Relaxed point defects in Hg2CdSeS2 (Cmc21)

Each is one defect in a periodic cell, named by the atoms that it adds and removes. Nearby atoms may have rearranged, and its site needn't be the most stable one. Unless it was free, the lattice is the bulk crystal's, which may come from another functional.

S in place of one Cd atom (Cd7Hg16S17Se8, charge +2), loosely relaxed in r2SCAN:
48
Lattice="0 7.3438 -6.9256 0 7.3438 6.9256 12.7136 0 0" pbc="T T T"
Se 12.595 4.856 -4.52
Se 6.221 8.53 -4.405
S 8.444 4.798 -4.294
S 4.18 4.942 -4.319
S 10.529 8.477 -4.269
S 2.015 9.094 -4.199
S 0.352 9.956 -3.625
Cd 6.347 6.027 -3.526
Hg 8.467 9.655 -3.528
Hg 10.421 6.15 -3.429
Hg 1.989 5.613 -3.257
Hg 4.438 10.079 -3.268
Se 0.038 9.877 -1.271
S 4.256 2.51 -0.961
S 8.483 2.392 -0.902
Se 12.482 2.411 -0.922
S 10.694 6 -0.859
Se 6.464 6.128 -0.898
S 8.462 9.828 -0.93
Se 6.456 13.445 -0.919
S 10.616 13.408 -0.884
S 2.242 13.591 -0.871
S 2.122 6.123 -0.824
S 4.262 9.867 -0.789
Hg 2.081 1.425 -0.472
Cd 0.134 12.391 -0.243
Cd 6.331 1.279 -0.132
Hg 4.288 4.91 -0.066
Hg 2.141 8.623 -0.146
Cd 6.373 8.637 -0.077
Cd 0.089 4.844 0.031
Hg 8.593 4.76 0.007
Hg 10.121 8.257 -0.036
Hg 8.584 12.179 0.114
Hg 4.287 12.32 0.057
Hg 10.3 0.998 0.21
S 4.29 4.963 2.511
S 10.613 8.458 2.478
S 2.08 8.606 2.451
S 8.473 4.774 2.561
Se 6.376 8.554 2.559
Se 0.122 4.907 2.753
Cd 12.666 9.71 3.339
Hg 4.198 9.822 3.338
Cd 6.424 6.047 3.355
Hg 2.399 6.303 3.502
Hg 8.585 9.732 3.472
Hg 10.266 6.19 3.563

S in place of one Cd atom (Cd7Hg16S17Se8, charge +1, atomic moments summing to 0.7 μB), loosely relaxed in r2SCAN:
48
Lattice="0 7.3438 -6.9256 0 7.3438 6.9256 12.7136 0 0" pbc="T T T"
S 2.128 9.214 -4.572
S 4.232 4.912 -4.367
Se 12.604 4.914 -4.398
Se 6.265 8.537 -4.382
S 8.466 4.813 -4.336
S 10.559 8.527 -4.276
S 0.453 10.059 -3.946
Cd 6.376 6.022 -3.532
Hg 8.51 9.699 -3.475
Hg 10.376 6.221 -3.391
Hg 2.097 5.618 -3.276
Hg 4.379 9.986 -3.269
Se 12.489 2.401 -0.952
Se 12.611 9.774 -1.008
S 8.458 2.407 -0.893
S 4.224 2.475 -0.934
Se 6.383 6.081 -0.896
S 8.449 9.767 -0.9
Se 6.414 13.449 -0.899
S 10.615 13.409 -0.861
S 10.6 6.079 -0.848
S 2.143 6.16 -0.845
S 4.21 9.786 -0.79
S 2.147 13.5 -0.841
Hg 2.045 1.32 -0.357
Cd 0.034 4.901 -0.184
Cd 6.319 1.286 -0.109
Cd 6.36 8.593 -0.089
Cd 0.055 12.241 -0.128
Hg 8.559 4.801 -0.006
Hg 4.197 4.86 0.013
Hg 10.487 8.501 -0.025
Hg 2.006 8.672 -0.013
Hg 8.561 12.131 0.034
Hg 4.238 12.24 -0.023
Hg 10.327 1.037 0.194
Se 0.15 4.942 2.536
S 10.611 8.451 2.544
S 8.482 4.792 2.565
S 4.31 4.951 2.577
S 2.122 8.589 2.563
Se 6.396 8.561 2.553
Cd 12.673 9.72 3.321
Cd 6.444 6.063 3.377
Hg 4.241 9.82 3.403
Hg 2.372 6.253 3.548
Hg 8.596 9.763 3.48
Hg 10.33 6.146 3.575

Se in place of one Hg atom (Cd8Hg15S16Se9, charge +2), loosely relaxed in r2SCAN:
48
Lattice="0 7.3438 -6.9256 0 7.3438 6.9256 12.7136 0 0" pbc="T T T"
S 2.079 8.494 -4.855
S 4.259 4.881 -4.389
S 8.462 4.907 -4.369
Se 6.437 8.54 -4.434
Se 12.569 4.859 -4.341
S 10.567 8.536 -4.34
Cd 12.698 9.751 -3.727
Cd 6.343 6.044 -3.528
Hg 2.114 5.702 -3.441
Hg 8.57 9.853 -3.378
Hg 4.615 10.042 -3.43
Hg 10.391 6.197 -3.33
Se 0.008 9.767 -1.058
S 2.157 6.222 -0.957
S 8.508 2.489 -0.939
S 4.277 2.636 -0.851
Se 6.423 6.145 -0.901
S 4.154 9.788 -0.946
S 8.498 9.761 -0.853
S 10.586 13.41 -0.928
Se 6.398 13.525 -0.943
Se 12.651 2.334 -0.782
S 10.662 6.067 -0.828
S 2.075 13.474 -0.764
Cd 6.341 1.381 -0.166
Se 2.05 1.14 -0.105
Cd 0.136 4.995 -0.075
Cd 6.308 8.666 -0.132
Cd 12.656 12.22 -0.067
Hg 4.211 5.048 0.042
Hg 10.587 8.505 0.002
Hg 4.424 12.107 -0.004
Hg 8.533 12.155 -0.004
Hg 10.18 0.955 0.106
Hg 8.574 4.859 0.054
Hg 2.053 8.592 0.121
Se 6.39 8.601 2.518
S 8.435 4.871 2.593
Se 12.689 4.945 2.56
S 4.139 4.978 2.606
S 2.199 8.606 2.642
S 10.644 8.569 2.57
Cd 6.32 6.094 3.326
Hg 10.429 6.198 3.429
Cd 0.044 9.689 3.427
Hg 8.584 9.845 3.405
Hg 2.062 6.219 3.55
Hg 4.322 9.838 3.574

Se in place of one Cd atom (Cd7Hg16S16Se9, charge +2), loosely relaxed in r2SCAN:
48
Lattice="0 7.3438 -6.9256 0 7.3438 6.9256 12.7136 0 0" pbc="T T T"
Se 12.675 4.855 -4.559
Se 6.326 8.535 -4.437
S 4.195 4.935 -4.29
S 8.485 4.86 -4.297
S 10.427 8.508 -4.266
S 2.185 8.625 -4.213
Se 0.106 9.816 -3.64
Cd 6.368 6.04 -3.539
Hg 10.57 6.084 -3.459
Hg 8.399 9.866 -3.464
Hg 2.039 6.005 -3.43
Hg 4.363 9.928 -3.402
Se 0.06 9.754 -1.282
Se 6.386 13.451 -0.981
S 4.196 2.427 -0.91
S 8.503 2.412 -0.937
Se 12.657 2.397 -0.902
S 10.681 6.017 -0.88
S 2.059 6.058 -0.872
Se 6.373 6.174 -0.898
S 4.255 9.901 -0.865
S 8.472 9.897 -0.902
S 10.576 13.492 -0.877
S 2.181 13.545 -0.825
Cd 0.031 12.322 -0.309
Cd 6.354 1.288 -0.169
Hg 4.223 4.831 -0.108
Hg 8.513 4.805 -0.119
Hg 10.15 8.289 -0.073
Cd 6.37 8.699 -0.085
Hg 2.472 8.374 -0.048
Hg 10.478 1.184 0.132
Hg 2.133 1.281 0.085
Cd 0.024 4.835 0.079
Hg 4.261 12.307 0.104
Hg 8.512 12.289 0.112
S 10.643 8.539 2.45
S 4.228 4.896 2.488
S 8.486 4.871 2.477
S 2.081 8.569 2.481
Se 6.338 8.58 2.556
Se 0.083 4.83 2.801
Cd 6.367 6.032 3.282
Cd 12.705 9.742 3.372
Hg 4.153 9.841 3.439
Hg 8.555 9.775 3.427
Hg 2.513 6.345 3.616
Hg 10.177 6.339 3.596

Hg in place of one S atom (Cd8Hg17S15Se8, charge -2), loosely relaxed in r2SCAN:
48
Lattice="0 7.3438 -6.9256 0 7.3438 6.9256 12.7136 0 0" pbc="T T T"
S 8.358 4.94 -4.372
S 10.527 8.495 -4.404
Se 6.193 8.658 -4.399
S 3.929 5.094 -4.282
Hg 2.112 8.423 -4.102
Hg 3.841 10.424 -3.756
Cd 6.178 6.099 -3.71
Hg 8.387 9.687 -3.493
Hg 10.439 6.125 -3.413
Cd 12.397 9.712 -3.295
Hg 1.233 6.15 -3.12
S 4.551 2.497 -1.167
Se 0.109 2.392 -0.972
Se 6.47 6.222 -1.047
S 8.602 2.453 -0.879
S 10.627 6.125 -0.864
S 4.323 9.814 -0.941
S 8.602 9.817 -0.928
Se 6.308 13.401 -0.867
S 10.615 13.422 -0.913
S 2.155 13.529 -0.898
Se 0.158 9.71 -0.76
S 2.13 5.886 -0.67
Cd 0.095 12.317 -0.18
Cd 6.492 1.246 -0.096
Hg 10.705 1.171 -0.096
Hg 4.409 4.745 -0.11
Hg 2.516 8.3 -0.06
Cd 6.435 8.712 -0.136
Cd 12.638 4.821 -0.001
Hg 8.499 4.876 -0.029
Hg 10.62 8.554 0.043
Hg 8.532 12.227 -0.014
Hg 4.012 12.051 0.138
Hg 2.552 1.407 0.189
S 4.454 5.458 2.35
Se 12.323 11.931 2.403
S 2.153 8.561 2.507
Se 6.446 8.659 2.506
Se 0.089 4.782 2.643
S 8.524 4.8 2.551
S 10.515 8.438 2.601
Hg 4.203 9.995 3.207
Hg 10.582 6.028 3.433
Cd 6.594 6.183 3.445
Cd 12.692 9.516 3.35
Hg 8.562 9.916 3.481
Hg 2.31 6.187 3.551

Hg in place of one S atom (Cd8Hg17S15Se8, charge -4), relaxed in r2SCAN:
48
Lattice="0 7.3438 -6.9256 0 7.3438 6.9256 12.7136 0 0" pbc="T T T"
Hg 0.866 7.561 -4.821
S 8.536 4.967 -4.358
Se 6.09 8.675 -4.431
Se 0.111 4.704 -4.315
S 10.396 8.606 -4.232
Cd 6.349 6.127 -3.753
Hg 2.687 10.004 -3.709
Hg 10.775 6.13 -3.556
Hg 8.21 9.737 -3.488
Cd 12.568 9.829 -3.44
Hg 3.333 7.091 -3.183
S 4.706 2.71 -1.232
Se 6.32 6.213 -1.055
S 4.212 9.695 -1.056
S 2.015 13.415 -1.026
Se 6.272 13.47 -0.952
S 10.532 6.081 -0.926
S 8.502 9.853 -0.885
Se 0.243 2.292 -0.847
S 8.631 2.479 -0.846
S 1.95 6.018 -0.798
Se 12.702 9.681 -0.798
S 10.58 13.506 -0.758
Cd 6.344 8.704 -0.157
Cd 6.491 1.304 -0.107
Hg 4.044 4.845 -0.082
Cd 12.586 4.791 -0.105
Hg 3.882 12.018 -0.108
Hg 8.361 4.939 -0.017
Hg 2.354 8.38 0.034
Hg 10.502 8.463 0.025
Cd 12.71 12.224 -0.045
Hg 8.429 12.274 -0.017
Hg 10.764 1.327 0.138
Hg 3.165 1.142 0.599
S 4.41 12.055 2.333
S 4.429 4.927 2.426
Se 6.417 8.574 2.482
S 8.519 4.855 2.567
Se 12.544 4.979 2.561
S 2.056 8.393 2.593
S 10.465 8.566 2.612
Cd 6.45 6.1 3.342
Hg 4.021 9.773 3.277
Hg 2.312 5.83 3.411
Cd 12.648 9.568 3.457
Hg 8.414 9.956 3.528
Hg 10.449 6.215 3.63

Hg in place of one S atom (Cd8Hg17S15Se8, charge -1, atomic moments summing to 0.6 μB), loosely relaxed in r2SCAN:
48
Lattice="0 7.3438 -6.9256 0 7.3438 6.9256 12.7136 0 0" pbc="T T T"
Se 6.443 8.507 -4.469
S 8.355 4.87 -4.363
S 10.516 8.472 -4.408
S 3.906 5.12 -4.343
Hg 2.05 8.422 -4.21
Hg 4.302 9.976 -3.787
Cd 6.169 5.98 -3.654
Hg 8.506 9.809 -3.466
Hg 10.4 6.099 -3.423
Cd 12.386 9.649 -3.269
Hg 1.36 6.144 -3.011
S 4.614 2.604 -1.22
Se 6.429 6.214 -1.01
S 4.242 9.852 -1.029
Se 0.168 2.386 -0.93
S 8.615 2.457 -0.913
S 10.625 6.118 -0.867
S 8.56 9.826 -0.911
Se 6.319 13.403 -0.918
S 10.602 13.446 -0.895
S 2.142 13.674 -0.84
Se 0.072 9.787 -0.717
S 2.113 5.961 -0.587
Cd 6.493 1.249 -0.194
Cd 6.369 8.73 -0.193
Cd 0.096 12.398 -0.152
Hg 10.709 1.202 -0.092
Hg 2.374 8.431 -0.058
Hg 4.364 4.814 -0.035
Cd 12.627 4.815 0.022
Hg 8.501 4.862 -0.049
Hg 4.03 12.161 0.041
Hg 8.531 12.243 0.002
Hg 10.551 8.517 0.06
Hg 2.691 1.602 0.158
S 8.474 4.863 2.535
S 4.296 5.11 2.509
S 2.154 8.543 2.527
Se 6.367 8.629 2.455
Se 12.429 12.03 2.463
S 10.568 8.448 2.614
Se 0.055 4.74 2.672
Hg 4.165 10.024 3.153
Cd 6.437 6.146 3.373
Cd 0.004 9.582 3.372
Hg 8.542 9.818 3.443
Hg 10.558 6.032 3.46
Hg 2.207 6.189 3.579

Hg in place of one Se atom (Cd8Hg17S16Se7, charge -2), relaxed in r2SCAN:
48
Lattice="0 7.3438 -6.9256 0 7.3438 6.9256 12.7136 0 0" pbc="T T T"
S 2.362 8.485 -4.758
S 8.514 4.872 -4.462
S 10.545 8.459 -4.543
Cd 0.098 9.61 -4.397
S 4.244 4.917 -4.338
Se 6.457 8.523 -4.345
Se 0.131 4.896 -4.129
Cd 6.424 5.987 -3.555
Hg 10.529 6.086 -3.423
Hg 8.7 9.728 -3.386
Hg 4.237 9.753 -3.425
Hg 2.24 6.451 -3.29
Hg 0.37 9.311 -1.679
S 8.4 2.67 -0.959
S 4.328 2.458 -0.854
Se 6.362 6.033 -0.908
S 10.689 6.443 -0.918
S 4.059 9.64 -0.922
S 8.411 9.741 -0.895
Se 6.192 13.529 -0.946
S 10.5 13.459 -0.881
S 2.185 6.294 -0.797
S 1.958 13.038 -0.827
Hg 2.256 0.9 -0.571
Se 12.654 2.445 -0.588
Cd 0.013 5.101 -0.306
Cd 6.24 8.596 -0.272
Hg 10.247 1.181 -0.24
Hg 8.317 12.159 -0.183
Cd 6.44 1.348 -0.038
Hg 4.036 4.819 -0.049
Hg 8.752 5.191 -0.017
Hg 4.18 11.929 0.057
Cd 12.509 12.187 0.151
Hg 10.954 9.934 0.349
Hg 1.516 8.853 0.862
Se 12.658 4.92 2.404
Se 6.379 8.554 2.43
S 4.288 4.826 2.546
S 8.486 4.834 2.54
S 10.658 8.541 2.699
Cd 6.387 6.055 3.326
Hg 8.563 9.8 3.372
Hg 2.16 5.793 3.491
Hg 10.499 6.096 3.48
S 2.206 8.408 3.525
Hg 4.323 9.9 3.468
Cd 12.693 9.715 3.651

Cd in place of one S atom (Cd9Hg16S15Se8, charge -2), relaxed in r2SCAN:
48
Lattice="0 7.3438 -6.9256 0 7.3438 6.9256 12.7136 0 0" pbc="T T T"
Cd 1.175 7.82 -6.282
Se 0.056 4.787 -4.436
S 10.545 8.496 -4.354
Se 6.328 8.589 -4.353
S 8.443 4.855 -4.343
S 4.055 5.087 -4.242
Cd 0.205 9.329 -3.747
Hg 10.611 6.021 -3.598
Cd 6.311 6.058 -3.622
Hg 2.035 6.988 -3.632
Hg 8.483 9.801 -3.477
Hg 3.804 9.264 -3.186
Se 0.069 9.586 -1.068
Se 12.658 2.315 -1.018
S 10.647 5.983 -0.954
S 2.137 6.074 -0.979
S 8.441 2.419 -0.897
S 4.199 2.496 -0.889
Se 6.456 6.162 -0.942
S 8.526 9.785 -0.888
S 2.02 13.363 -0.915
S 10.57 13.402 -0.89
Se 6.294 13.459 -0.869
S 4.23 9.796 -0.657
Cd 12.638 12.055 -0.168
Cd 6.272 1.327 -0.079
Cd 0.08 4.844 -0.103
Hg 10.573 8.403 -0.126
Hg 10.484 1.176 -0.009
Hg 8.572 4.819 0.023
Hg 4.283 4.959 0.007
Cd 6.403 8.66 -0.048
Hg 8.467 12.209 0.002
Hg 2.213 8.342 0.146
Hg 4.083 12.208 0.155
Hg 2.487 2.833 1.413
S 10.509 8.441 2.473
Se 0.026 4.719 2.582
S 4.388 4.923 2.613
S 8.497 4.891 2.591
Se 6.291 8.661 2.601
S 2.094 8.546 2.662
Cd 12.582 9.657 3.272
Hg 2.289 6.086 3.394
Cd 6.415 6.148 3.4
Hg 8.534 9.776 3.445
Hg 10.641 6.061 3.454
Hg 4.086 10.021 3.523

Cd in place of one S atom (Cd9Hg16S15Se8, charge -4), relaxed in r2SCAN:
48
Lattice="0 7.3438 -6.9256 0 7.3438 6.9256 12.7136 0 0" pbc="T T T"
Cd 0.931 7.584 -5.1
Se 0.065 4.881 -4.367
Se 6.006 8.655 -4.379
S 8.483 4.946 -4.349
S 10.432 8.614 -4.268
Cd 6.297 6.113 -3.714
Hg 2.764 9.957 -3.729
Hg 8.235 9.632 -3.565
Hg 10.636 6.147 -3.523
Cd 12.695 9.687 -3.479
Hg 3.028 6.968 -3.245
S 4.758 2.726 -1.191
Se 6.36 6.2 -1.022
S 4.184 9.698 -1.046
S 2.008 13.416 -0.965
Se 0.227 2.341 -0.893
S 10.561 6.085 -0.901
S 8.469 9.834 -0.909
Se 6.275 13.457 -0.922
S 8.64 2.447 -0.823
Se 12.696 9.663 -0.803
S 10.543 13.48 -0.847
S 2.023 6.026 -0.706
Cd 6.314 8.71 -0.162
Cd 12.633 4.814 -0.062
Hg 3.931 12.022 -0.087
Cd 12.652 12.201 -0.115
Cd 6.506 1.275 -0.042
Hg 4.143 4.878 0.027
Hg 8.42 4.915 -0.002
Hg 10.458 8.496 0.011
Hg 8.441 12.234 -0.014
Hg 10.788 1.238 0.067
Hg 2.326 8.418 0.111
Hg 3.148 1.303 0.509
S 4.35 12.059 2.395
S 4.409 4.953 2.536
Se 6.456 8.568 2.483
S 8.497 4.828 2.569
Se 12.556 4.918 2.602
S 10.529 8.621 2.6
S 2.057 8.439 2.653
Hg 4.11 9.737 3.297
Cd 6.462 6.098 3.365
Cd 12.689 9.742 3.415
Hg 2.245 5.875 3.451
Hg 10.447 6.229 3.496
Hg 8.469 9.918 3.555

Cd in place of one S atom (Cd9Hg16S15Se8, charge -3, atomic moments summing to 0.6 μB), loosely relaxed in r2SCAN:
48
Lattice="0 7.3438 -6.9256 0 7.3438 6.9256 12.7136 0 0" pbc="T T T"
S 8.599 4.854 -4.461
S 4.325 4.796 -4.438
Se 0.107 4.943 -4.38
Se 6.245 8.612 -4.429
S 10.602 8.586 -4.35
Cd 1.334 7.356 -4.308
Cd 6.476 6.032 -3.822
Hg 8.427 9.728 -3.655
Hg 10.624 6.142 -3.494
Hg 2.752 10.121 -3.483
Cd 12.706 9.76 -3.401
Hg 3.767 7.334 -2.964
Se 6.265 6.11 -1.091
S 4.286 2.422 -1.006
S 8.439 9.785 -0.987
S 2.076 13.362 -1.047
Se 6.255 13.424 -0.962
Se 0.109 2.394 -0.905
S 8.497 2.474 -0.877
S 1.923 6.073 -0.884
S 10.483 6.107 -0.913
S 4.188 9.704 -0.91
S 10.547 13.504 -0.875
Se 12.672 9.733 -0.733
Cd 6.324 8.622 -0.167
Cd 6.376 1.262 -0.12
Hg 3.978 4.81 -0.128
Cd 12.581 4.888 -0.093
Hg 8.446 12.203 -0.145
Cd 12.685 12.301 -0.125
Hg 10.629 1.285 -0.026
Hg 8.344 4.936 -0.007
Hg 10.443 8.528 -0.024
Hg 3.977 12.038 0.013
Hg 2.26 8.372 0.121
Hg 2.501 1.085 0.426
S 4.335 4.882 2.402
Se 6.442 8.511 2.486
S 8.513 4.885 2.552
Se 12.563 4.925 2.561
S 10.585 8.643 2.568
S 2.109 8.496 2.66
Cd 6.368 6.01 3.322
Hg 4.214 9.814 3.349
Hg 2.25 5.974 3.357
Cd 0.026 9.757 3.394
Hg 10.489 6.27 3.482
Hg 8.494 9.85 3.501

Cd in place of one Se atom (Cd9Hg16S16Se7, charge +4), relaxed in r2SCAN:
48
Lattice="0 7.3438 -6.9256 0 7.3438 6.9256 12.7136 0 0" pbc="T T T"
S 10.631 8.399 -4.359
S 1.863 8.475 -4.357
S 8.456 4.881 -4.333
Se 6.305 8.669 -4.287
Se 12.601 4.965 -4.17
Hg 2.374 5.256 -3.653
Cd 6.342 6.159 -3.606
Hg 3.922 9.687 -3.635
Hg 8.672 9.691 -3.544
Hg 9.939 6.008 -2.848
Cd 0.451 7.512 -2.545
S 2.274 6.28 -1.03
Se 6.451 6.264 -0.958
S 11.26 6.847 -1.02
S 4.109 9.844 -1.015
S 8.424 9.952 -0.96
S 8.396 2.489 -0.879
Se 6.383 13.513 -0.882
S 10.658 13.468 -0.941
S 4.199 2.544 -0.751
Se 12.539 2.529 -0.809
S 2.211 13.47 -0.796
Hg 2.07 1.269 -0.338
Cd 6.278 8.826 -0.203
Cd 0.261 5.049 -0.101
Cd 6.289 1.297 0.015
Hg 4.337 5.016 0.02
Hg 4.304 12.184 0.024
Hg 8.586 12.358 -0.01
Hg 10.226 1.066 0.06
Hg 8.111 4.698 0.245
Cd 0.044 12.904 0.245
Hg 10.006 8.688 0.36
Hg 2.717 8.481 0.458
Cd 12.563 2.658 2.339
Se 6.379 8.415 2.437
Se 12.711 5.185 2.516
S 4.24 4.81 2.557
S 4.537 11.928 2.555
S 8.512 4.828 2.668
S 10.541 8.667 2.726
S 2.138 8.498 2.798
Cd 6.343 5.934 3.421
Hg 10.442 6.238 3.414
Cd 0.019 9.736 3.439
Hg 8.307 9.814 3.507
Hg 2.284 5.964 3.596
Hg 4.4 9.511 3.717

Cd in place of one Se atom (Cd9Hg16S16Se7, charge -2), loosely relaxed in r2SCAN:
48
Lattice="0 7.3438 -6.9256 0 7.3438 6.9256 12.7136 0 0" pbc="T T T"
S 8.47 4.838 -4.466
S 2.218 8.522 -4.379
S 10.566 8.483 -4.388
Se 6.381 8.556 -4.393
Se 0.172 4.884 -4.312
S 4.268 4.89 -4.314
Cd 6.416 6.03 -3.584
Hg 10.554 5.959 -3.573
Cd 0.049 9.621 -3.596
Hg 4.245 9.831 -3.378
Hg 8.565 9.758 -3.385
Hg 2.267 6.208 -3.244
Cd 12.029 8.134 -1.403
S 8.423 2.59 -0.973
S 10.735 5.985 -0.955
S 10.496 13.535 -0.975
S 4.248 2.353 -0.872
Se 6.371 6.102 -0.928
S 8.405 9.683 -0.878
S 2.092 13.282 -0.911
Se 6.293 13.474 -0.933
Se 0.005 2.252 -0.826
S 4.093 9.729 -0.847
S 2.213 6.038 -0.74
Hg 8.457 12.12 -0.193
Cd 6.419 1.303 -0.112
Cd 0.112 4.776 -0.085
Cd 6.248 8.631 -0.118
Hg 1.616 8.816 -0.1
Hg 2.244 0.997 -0.021
Hg 10.325 1.218 0.002
Hg 4.235 4.748 0.017
Hg 8.565 4.992 0.049
Cd 12.611 12.455 -0.037
Hg 4.203 12.09 0.058
Hg 11.066 10.196 0.235
Se 6.361 8.562 2.539
S 10.675 8.558 2.497
Se 0.038 4.795 2.604
S 8.507 4.845 2.585
S 4.271 4.862 2.597
S 2.153 8.561 2.557
Cd 6.39 6.046 3.332
Hg 2.203 6.198 3.411
Hg 10.579 6.196 3.36
Hg 8.624 9.746 3.372
Cd 0.041 9.661 3.459
Hg 4.161 9.811 3.479
